Relaxed structures from a DFT study of the reaction Si-H* + Ru(EtCp)(dmpd) → Si-Ru(EtCp)* + Hdmpd (ligand exchange on a hydrogen-ended surface; dmpd = 2,4-dimethylpentadienyl) on Si(100)-(2×1), with one H on each dimer atom

They can include metastable forms and reference structures, such as a clean host or a free molecule. Learned potentials proposed many of the starting structures, and made any amorphous part.

A slab (C7H32RuSi56), relaxed in r2SCAN+rVV10 with the first 32 atoms held:
96
Lattice="10.8715 0 0 0 10.8715 0 0 0 30" pbc="T T F"
H 0.806 0.806 6.006
H 6.239 0.804 6
H 1.912 1.912 6.006
H 7.35 1.914 6
H 3.524 3.524 6.006
H 8.957 3.522 6
H 4.63 4.63 6.006
H 10.068 4.632 6
H 0.804 6.239 6
H 6.242 6.242 6.006
H 7.348 7.348 6.006
H 1.914 7.35 6
H 3.522 8.957 6
H 8.959 8.959 6.006
H 4.632 10.068 6
H 10.066 10.066 6.006
Si 0 0 6.928
Si 5.436 0 6.928
Si 2.718 2.718 6.928
Si 8.154 2.718 6.928
Si 0 5.436 6.928
Si 5.436 5.436 6.928
Si 2.718 8.154 6.928
Si 8.154 8.154 6.928
Si 4.077 1.359 8.287
Si 9.513 1.359 8.287
Si 1.359 4.077 8.287
Si 6.795 4.077 8.287
Si 4.077 6.795 8.287
Si 9.513 6.795 8.287
Si 1.359 9.513 8.287
Si 6.795 9.513 8.287
Si 5.461 2.694 9.646
Si 10.85 2.741 9.641
Si 8.179 5.407 9.636
Si 2.694 5.46 9.646
Si 5.412 8.176 9.636
Si 2.741 10.849 9.64
Si 8.135 0.021 9.651
Si 0.018 8.139 9.651
Si 1.358 1.358 10.912
Si 4.077 4.076 10.919
Si 6.788 6.784 10.897
Si 9.515 9.518 10.944
Si 6.799 1.362 11.09
Si 9.512 4.076 11.081
Si 1.357 6.799 11.086
Si 4.08 9.514 11.074
Si 2.716 2.715 12.226
Si 5.437 5.437 12.23
Si 8.133 8.141 12.222
Si 0.002 0.018 12.26
Si 8.16 2.724 12.495
Si 10.869 5.433 12.484
Si 2.73 8.155 12.478
Si 5.434 10.869 12.482
Si 4.002 1.438 13.72
Si 1.436 3.998 13.72
Si 6.716 4.157 13.728
Si 4.153 6.715 13.723
Si 9.409 6.857 13.712
Si 6.867 9.425 13.71
Si 1.319 9.6 13.728
Si 9.577 1.29 13.76
Si 10.294 8.745 14.782
Si 4.926 3.227 14.938
Si 3.222 4.928 14.936
Si 5.931 7.655 14.945
Si 8.629 10.37 14.934
Si 2.221 0.52 14.955
Si 0.513 2.219 14.953
Si 7.631 5.948 14.956
H 5.3 2.848 16.336
H 2.843 5.305 16.333
H 5.554 8.036 16.343
H 2.616 0.151 16.35
H 0.181 2.622 16.357
H 8.019 5.578 16.354
H 10.581 8.323 16.412
Ru 9.378 9.392 17.01
H 9.358 1.322 17.553
C 9.418 0.366 18.049
H 0.757 10.822 18.039
C 10.633 10.5 18.304
H 7.284 10.74 18.525
C 8.33 10.477 18.564
C 10.285 9.318 19.039
C 8.871 9.27 19.145
H 7.151 8.032 19.177
H 0.096 8.557 19.385
H 8.624 7.245 19.726
C 8.062 8.181 19.764
C 7.692 8.512 21.214
H 7.116 9.437 21.268
H 7.093 7.711 21.65
H 8.588 8.64 21.823
